Relaxed structures: P-4m2 AlGaAs2(112) [zincblende (110)] on P63mc ZnO(11-20)

2 cells of AlGaAs2(112) on 3 of ZnO(11-20), with [1-10] along [1-100]; the film is strained by −0.9% and −2.5% in the plane and +1.0% along its normal. The learned potential PET-MAD placed the film on the substrate, for up to three pairs of terminations. DFT then relaxed up to 6 Å on each side of the interface, with the rest of the substrate held and the rest of the film rigid, and the same atoms of each slab alone.

The interface (22 Al, 44 As, 22 Ga, 84 O and 84 Zn atoms), relaxed in r2SCAN+rVV10:
256
Lattice="0 5.5981 0 -15.6056 0 0 0 0 57.6" pbc="T T F"
O -12.363 0.98 7.158
O -7.161 0.98 7.158
O -1.959 0.98 7.158
O -14.964 4.628 7.161
O -9.762 4.628 7.161
O -4.56 4.628 7.161
Zn -10.541 0.711 7.404
Zn -5.339 0.711 7.404
Zn -0.137 0.711 7.404
Zn -13.14 4.895 7.406
Zn -7.938 4.895 7.406
Zn -2.737 4.895 7.406
Zn -13.005 1.911 8.729
Zn -7.803 1.911 8.729
Zn -2.601 1.911 8.729
Zn -10.404 3.692 8.727
Zn -5.202 3.692 8.727
Zn 0 3.692 8.727
O -14.975 1.843 8.78
O -9.773 1.843 8.78
O -4.571 1.843 8.78
O -12.373 3.761 8.779
O -7.171 3.761 8.779
O -1.97 3.761 8.779
O -12.387 0.95 10.376
Zn -10.413 0.916 10.41
O -7.186 0.95 10.376
Zn -5.211 0.916 10.41
O -1.984 0.95 10.376
Zn -0.009 0.916 10.41
O -14.988 4.651 10.377
Zn -13.013 4.683 10.412
O -9.786 4.651 10.377
Zn -7.811 4.683 10.412
O -4.584 4.651 10.377
Zn -2.61 4.683 10.412
O -14.978 1.866 11.999
Zn -13.003 1.866 11.999
O -9.776 1.866 11.999
Zn -7.801 1.866 11.999
O -4.574 1.866 11.999
Zn -2.599 1.866 11.999
Zn -15.604 3.732 11.999
O -12.377 3.732 11.999
Zn -10.402 3.732 11.999
O -7.175 3.732 11.999
Zn -5.2 3.732 11.999
O -1.974 3.732 11.999
Zn -15.604 0.933 13.615
O -12.377 0.933 13.615
Zn -10.402 0.933 13.615
O -7.175 0.933 13.615
Zn -5.2 0.933 13.615
O -1.974 0.933 13.615
O -14.978 4.665 13.615
Zn -13.003 4.665 13.615
O -9.776 4.665 13.615
Zn -7.801 4.665 13.615
O -4.574 4.665 13.615
Zn -2.599 4.665 13.615
O -14.978 1.866 15.231
Zn -13.003 1.866 15.231
O -9.776 1.866 15.231
Zn -7.801 1.866 15.231
O -4.574 1.866 15.231
Zn -2.599 1.866 15.231
Zn -15.604 3.732 15.231
O -12.377 3.732 15.231
Zn -10.402 3.732 15.231
O -7.175 3.732 15.231
Zn -5.2 3.732 15.231
O -1.974 3.732 15.231
Zn -15.604 0.933 16.847
O -12.377 0.933 16.847
Zn -10.402 0.933 16.847
O -7.175 0.933 16.847
Zn -5.2 0.933 16.847
O -1.974 0.933 16.847
O -14.978 4.665 16.847
Zn -13.003 4.665 16.847
O -9.776 4.665 16.847
Zn -7.801 4.665 16.847
O -4.574 4.665 16.847
Zn -2.599 4.665 16.847
O -14.978 1.866 18.463
Zn -13.003 1.866 18.463
O -9.776 1.866 18.463
Zn -7.801 1.866 18.463
O -4.574 1.866 18.463
Zn -2.599 1.866 18.463
Zn -15.604 3.732 18.463
O -12.377 3.732 18.463
Zn -10.402 3.732 18.463
O -7.175 3.732 18.463
Zn -5.2 3.732 18.463
O -1.974 3.732 18.463
Zn -15.604 0.933 20.079
O -12.377 0.933 20.079
Zn -10.402 0.933 20.079
O -7.175 0.933 20.079
Zn -5.2 0.933 20.079
O -1.974 0.933 20.079
O -14.978 4.665 20.079
Zn -13.003 4.665 20.079
O -9.776 4.665 20.079
Zn -7.801 4.665 20.079
O -4.574 4.665 20.079
Zn -2.599 4.665 20.079
O -14.978 1.866 21.695
Zn -13.003 1.866 21.695
O -9.776 1.866 21.695
Zn -7.801 1.866 21.695
O -4.574 1.866 21.695
Zn -2.599 1.866 21.695
Zn -15.604 3.732 21.695
O -12.377 3.732 21.695
Zn -10.402 3.732 21.695
O -7.175 3.732 21.695
Zn -5.2 3.732 21.695
O -1.974 3.732 21.695
O -12.338 0.9 23.234
Zn -13.037 4.694 23.221
Zn -10.363 0.921 23.342
O -7.16 0.939 23.284
Zn -5.194 0.947 23.349
Zn -0.024 0.948 23.311
O -1.994 0.96 23.346
O -9.778 4.645 23.32
O -15.011 4.68 23.325
Zn -7.804 4.698 23.259
Zn -2.627 4.677 23.316
O -4.584 4.658 23.357
O -12.323 3.628 24.673
Zn -13.03 1.843 24.785
O -7.197 3.68 24.76
Zn -7.753 1.83 24.949
O -15.003 1.886 24.941
Zn -2.617 1.953 24.914
Zn -10.365 3.63 24.896
Zn -0.022 3.748 24.947
O -4.566 1.877 25.013
Zn -5.26 3.76 25.03
O -1.983 3.819 25.002
O -9.765 1.749 25.063
Zn -13.023 4.564 26.187
O -12.448 0.772 26.28
O -7.118 0.699 26.408
Zn -7.896 4.526 26.459
Zn -10.48 0.755 26.615
Zn -5.186 0.912 26.617
Zn -15.521 0.959 26.585
O -1.89 1.125 26.602
O -9.867 4.489 26.605
O -15.009 4.678 26.564
O -4.436 4.673 26.631
Zn -2.503 4.853 26.587
O -6.876 3.248 27.389
O -12.585 3.478 27.688
Zn -12.953 1.603 27.94
Zn -2.395 2.284 28.017
Zn -7.632 1.717 28.056
Zn -10.701 3.557 28.195
Zn -5.252 3.73 28.197
O -14.975 1.862 28.319
Zn -14.566 3.833 28.302
O -4.284 1.851 28.363
O -1.819 4.072 28.374
O -10.95 1.51 28.485
As -1.95 5.234 29.83
Al -4.143 0.924 29.884
Ga -7.859 0.578 30.02
Al -11.281 0.692 30.015
Ga -15.418 0.965 29.978
As -9.66 4.572 30.115
As -13.551 5.113 30.054
As -5.796 4.879 30.18
As -11.647 2.086 32.023
As -3.747 2.168 31.962
As -15.573 2.338 31.97
Ga -13.517 3.647 32.021
Al -1.921 3.759 31.951
As -7.717 2.005 32.07
Ga -5.785 3.482 32.114
Al -9.659 3.431 32.184
Ga -3.809 0.802 34.031
Al -15.529 0.86 33.992
As -1.854 4.998 34.042
Al -7.707 0.733 34.096
Ga -11.637 0.76 34.065
As -9.676 4.934 34.092
As -5.742 4.931 34.074
As -13.607 4.97 34.064
As -15.508 2.145 36.08
As -7.706 2.145 36.08
As -11.624 2.157 36.074
As -3.821 2.157 36.074
Al -13.57 3.585 36.073
Ga -9.66 3.574 36.081
Al -5.767 3.585 36.073
Ga -1.857 3.574 36.081
Ga -15.519 0.775 38.102
Al -11.626 0.786 38.094
Ga -7.716 0.775 38.102
Al -3.824 0.786 38.094
As -13.565 4.944 38.101
As -5.762 4.944 38.101
As -9.68 4.956 38.095
As -1.878 4.956 38.095
As -11.621 2.145 40.121
As -3.819 2.145 40.121
As -15.54 2.157 40.116
As -7.737 2.157 40.116
Ga -13.576 3.574 40.123
Al -9.683 3.585 40.115
Ga -5.773 3.574 40.123
Al -1.88 3.585 40.115
Al -15.542 0.786 42.136
Ga -11.632 0.775 42.144
Al -7.739 0.786 42.136
Ga -3.829 0.775 42.144
As -9.678 4.944 42.142
As -1.875 4.944 42.142
As -13.596 4.956 42.137
As -5.793 4.956 42.137
As -15.537 2.145 44.163
As -7.734 2.145 44.163
As -11.652 2.157 44.157
As -3.85 2.157 44.157
Al -13.599 3.585 44.156
Ga -9.689 3.574 44.164
Al -5.796 3.585 44.156
Ga -1.886 3.574 44.164
Ga -15.544 0.754 46.161
Al -11.637 0.774 46.152
Ga -7.741 0.754 46.161
Al -3.834 0.774 46.152
As -13.581 4.927 46.193
As -9.699 4.92 46.207
As -5.779 4.927 46.193
As -1.897 4.92 46.207
As -15.547 2.151 48.175
As -11.632 2.16 48.162
As -7.744 2.151 48.175
As -3.829 2.16 48.162
Ga -13.595 3.591 48.284
Al -9.681 3.599 48.304
Ga -5.792 3.591 48.284
Al -1.878 3.599 48.304
Al -15.531 0.355 49.78
Ga -11.65 0.356 49.757
Al -7.728 0.355 49.78
Ga -3.847 0.356 49.757
As -13.584 4.742 50.469
As -5.782 4.742 50.469
As -9.694 4.768 50.461
As -1.891 4.768 50.461

The strained slab of P-4m2 AlGaAs2(112) [zincblende (110)] alone (22 Al, 44 As and 22 Ga atoms), relaxed in r2SCAN+rVV10:
88
Lattice="0 5.5981 0 -15.6056 0 0 0 0 34.56" pbc="T T F"
As -13.574 4.761 6.923
As -9.662 4.784 6.931
As -5.771 4.76 6.922
As -1.86 4.784 6.931
Ga -15.511 0.377 7.63
Al -11.625 0.367 7.625
Ga -7.707 0.377 7.629
Al -3.823 0.368 7.624
Ga -13.561 3.61 9.112
Al -9.669 3.616 9.093
Ga -5.758 3.61 9.111
Al -1.867 3.616 9.093
As -15.52 2.177 9.229
As -11.611 2.167 9.221
As -7.717 2.177 9.229
As -3.809 2.167 9.22
Al -15.518 0.783 11.241
Ga -11.607 0.775 11.245
Al -7.715 0.783 11.241
Ga -3.804 0.775 11.244
As -13.566 4.944 11.195
As -9.656 4.929 11.191
As -5.764 4.944 11.195
As -1.853 4.93 11.191
As -15.498 2.158 13.242
As -11.614 2.17 13.236
As -7.696 2.158 13.242
As -3.811 2.17 13.236
Al -13.56 3.598 13.235
Ga -9.65 3.587 13.243
Al -5.757 3.598 13.235
Ga -1.847 3.587 13.243
Ga -15.509 0.788 15.264
Al -11.616 0.799 15.256
Ga -7.706 0.788 15.264
Al -3.813 0.799 15.256
As -13.555 4.957 15.262
As -9.67 4.969 15.257
As -5.752 4.957 15.262
As -1.867 4.969 15.257
As -15.53 2.17 17.277
As -11.611 2.158 17.283
As -7.727 2.17 17.277
As -3.809 2.158 17.283
Ga -13.566 3.587 17.285
Al -9.673 3.598 17.277
Ga -5.763 3.587 17.285
Al -1.87 3.598 17.277
Al -15.532 0.799 19.297
Ga -11.622 0.788 19.305
Al -7.729 0.799 19.297
Ga -3.819 0.788 19.305
As -13.586 4.969 19.298
As -9.668 4.957 19.304
As -5.783 4.969 19.298
As -1.865 4.957 19.304
As -15.527 2.158 21.325
As -11.642 2.17 21.319
As -7.724 2.158 21.325
As -3.84 2.17 21.319
Al -13.588 3.598 21.318
Ga -9.678 3.587 21.326
Al -5.786 3.598 21.318
Ga -1.876 3.587 21.326
Ga -15.534 0.768 23.323
Al -11.627 0.787 23.314
Ga -7.731 0.768 23.323
Al -3.824 0.787 23.314
As -13.571 4.94 23.355
As -9.689 4.933 23.369
As -5.768 4.94 23.355
As -1.886 4.933 23.369
As -15.537 2.164 25.337
As -11.622 2.174 25.324
As -7.734 2.164 25.337
As -3.819 2.174 25.324
Ga -13.585 3.604 25.446
Ga -5.782 3.604 25.446
Al -9.671 3.612 25.466
Al -1.868 3.612 25.466
Al -15.521 0.368 26.941
Ga -11.64 0.369 26.919
Al -7.718 0.368 26.941
Ga -3.837 0.369 26.919
As -13.574 4.755 27.631
As -9.683 4.781 27.623
As -5.771 4.755 27.631
As -1.881 4.781 27.623
